Relaxed structures: AgPbSeF

Biaxial strain was applied to AgPbSeF in the (001) plane. Positive strain is tensile. Indices refer to the conventional cell of the ordered crystal (P4/nmm). The atoms and the rest of the lattice relaxed, so that the only stress is the imposed one.

AgPbSeF (P4/nmm), relaxed in N12 (VASP):
{"group": "P4/nmm", "origin": 2, "cell": {"a": 4.117, "c": 9.294}, "sites": [["Ag", "2a", 0.25, 0.75, 0], ["F", "2b", 0.25, 0.75, 0.5], ["Pb", "2c", 0.25, 0.25, 0.6602], ["Se", "2c", 0.25, 0.25, 0.1962]]}

AgPbSeF (P4/nmm), relaxed in r2SCAN+rVV10+SOC (our DFT code):
{"group": "P4/nmm", "origin": 2, "cell": {"a": 4.1, "c": 9.435}, "sites": [["Ag", "2a", 0.25, 0.75, 0], ["F", "2b", 0.25, 0.75, 0.5], ["Pb", "2c", 0.25, 0.25, 0.6576], ["Se", "2c", 0.25, 0.25, 0.1975]]}

AgPbSeF (P4/nmm), -0.5% biaxial strain in the (001) plane, relaxed in r2SCAN (our DFT code):
{"group": "P4/nmm", "origin": 2, "cell": {"a": 4.107, "c": 9.589}, "sites": [["Ag", "2a", 0.25, 0.75, 0], ["F", "2b", 0.25, 0.75, 0.5], ["Pb", "2c", 0.25, 0.25, 0.6564], ["Se", "2c", 0.25, 0.25, 0.1961]]}

AgPbSeF (P4/nmm), -0.5% biaxial strain in the (001) plane, relaxed in PBEsol (our DFT code):
{"group": "P4/nmm", "origin": 2, "cell": {"a": 4.068, "c": 9.426}, "sites": [["Ag", "2a", 0.25, 0.75, 0], ["F", "2b", 0.25, 0.75, 0.5], ["Pb", "2c", 0.25, 0.25, 0.6601], ["Se", "2c", 0.25, 0.25, 0.1954]]}

AgPbSeF (P4/nmm), -0.5% biaxial strain in the (001) plane, relaxed in N12 (VASP):
{"group": "P4/nmm", "origin": 2, "cell": {"a": 4.097, "c": 9.368}, "sites": [["Ag", "2a", 0.25, 0.75, 0], ["F", "2b", 0.25, 0.75, 0.5], ["Pb", "2c", 0.25, 0.25, 0.6599], ["Se", "2c", 0.25, 0.25, 0.196]]}

AgPbSeF (P4/nmm), -0.5% biaxial strain in the (001) plane, relaxed in r2SCAN+rVV10+SOC (our DFT code):
{"group": "P4/nmm", "origin": 2, "cell": {"a": 4.08, "c": 9.502}, "sites": [["Ag", "2a", 0.25, 0.75, 0], ["F", "2b", 0.25, 0.75, 0.5], ["Pb", "2c", 0.25, 0.25, 0.6575], ["Se", "2c", 0.25, 0.25, 0.1973]]}

AgPbSeF (P4/nmm), -1% biaxial strain in the (001) plane, relaxed in r2SCAN (our DFT code):
{"group": "P4/nmm", "origin": 2, "cell": {"a": 4.086, "c": 9.652}, "sites": [["Ag", "2a", 0.25, 0.75, 0], ["F", "2b", 0.25, 0.75, 0.5], ["Pb", "2c", 0.25, 0.25, 0.6563], ["Se", "2c", 0.25, 0.25, 0.1959]]}

AgPbSeF (P4/nmm), -1% biaxial strain in the (001) plane, relaxed in N12 (VASP):
{"group": "P4/nmm", "origin": 2, "cell": {"a": 4.076, "c": 9.44}, "sites": [["Ag", "2a", 0.25, 0.75, 0], ["F", "2b", 0.25, 0.75, 0.5], ["Pb", "2c", 0.25, 0.25, 0.6596], ["Se", "2c", 0.25, 0.25, 0.1957]]}

AgPbSeF (P4/nmm), -1% biaxial strain in the (001) plane, relaxed in r2SCAN+rVV10+SOC (our DFT code):
{"group": "P4/nmm", "origin": 2, "cell": {"a": 4.059, "c": 9.568}, "sites": [["Ag", "2a", 0.25, 0.75, 0], ["F", "2b", 0.25, 0.75, 0.5], ["Pb", "2c", 0.25, 0.25, 0.6574], ["Se", "2c", 0.25, 0.25, 0.1971]]}

AgPbSeF (P4/nmm), -1.5% biaxial strain in the (001) plane, relaxed in r2SCAN (our DFT code):
{"group": "P4/nmm", "origin": 2, "cell": {"a": 4.065, "c": 9.714}, "sites": [["Ag", "2a", 0.25, 0.75, 0], ["F", "2b", 0.25, 0.75, 0.5], ["Pb", "2c", 0.25, 0.25, 0.6562], ["Se", "2c", 0.25, 0.25, 0.1958]]}

AgPbSeF (P4/nmm), -1.5% biaxial strain in the (001) plane, relaxed in PBEsol (our DFT code):
{"group": "P4/nmm", "origin": 2, "cell": {"a": 4.027, "c": 9.562}, "sites": [["Ag", "2a", 0.25, 0.75, 0], ["F", "2b", 0.25, 0.75, 0.5], ["Pb", "2c", 0.25, 0.25, 0.6597], ["Se", "2c", 0.25, 0.25, 0.195]]}

AgPbSeF (P4/nmm), -1.5% biaxial strain in the (001) plane, relaxed in N12 (VASP):
{"group": "P4/nmm", "origin": 2, "cell": {"a": 4.056, "c": 9.512}, "sites": [["Ag", "2a", 0.25, 0.75, 0], ["F", "2b", 0.25, 0.75, 0.5], ["Pb", "2c", 0.25, 0.25, 0.6593], ["Se", "2c", 0.25, 0.25, 0.1954]]}

AgPbSeF (P4/nmm), -1.5% biaxial strain in the (001) plane, relaxed in r2SCAN+rVV10+SOC (our DFT code):
{"group": "P4/nmm", "origin": 2, "cell": {"a": 4.039, "c": 9.633}, "sites": [["Ag", "2a", 0.25, 0.75, 0], ["F", "2b", 0.25, 0.75, 0.5], ["Pb", "2c", 0.25, 0.25, 0.6573], ["Se", "2c", 0.25, 0.25, 0.1968]]}

AgPbSeF (P4/nmm), -1.5% biaxial strain in the (001) plane, other dimensions held, relaxed in r2SCAN (our DFT code):
{"group": "P4/nmm", "origin": 2, "cell": {"a": 4.065, "c": 9.525}, "sites": [["Ag", "2a", 0.25, 0.75, 0], ["F", "2b", 0.25, 0.75, 0.5], ["Pb", "2c", 0.25, 0.25, 0.6575], ["Se", "2c", 0.25, 0.25, 0.1973]]}

AgPbSeF (P4/nmm), -1.5% biaxial strain in the (001) plane, other dimensions held, relaxed in PBEsol (our DFT code):
{"group": "P4/nmm", "origin": 2, "cell": {"a": 4.027, "c": 9.357}, "sites": [["Ag", "2a", 0.25, 0.75, 0], ["F", "2b", 0.25, 0.75, 0.5], ["Pb", "2c", 0.25, 0.25, 0.6613], ["Se", "2c", 0.25, 0.25, 0.1969]]}

AgPbSeF (P4/nmm), -1.5% biaxial strain in the (001) plane, other dimensions held, relaxed in N12 (VASP):
{"group": "P4/nmm", "origin": 2, "cell": {"a": 4.056, "c": 9.293}, "sites": [["Ag", "2a", 0.25, 0.75, 0], ["F", "2b", 0.25, 0.75, 0.5], ["Pb", "2c", 0.25, 0.25, 0.6613], ["Se", "2c", 0.25, 0.25, 0.1975]]}

AgPbSeF (P4/nmm), -1.5% biaxial strain in the (001) plane, other dimensions held, relaxed in r2SCAN+rVV10+SOC (our DFT code):
{"group": "P4/nmm", "origin": 2, "cell": {"a": 4.039, "c": 9.436}, "sites": [["Ag", "2a", 0.25, 0.75, 0], ["F", "2b", 0.25, 0.75, 0.5], ["Pb", "2c", 0.25, 0.25, 0.6587], ["Se", "2c", 0.25, 0.25, 0.1986]]}
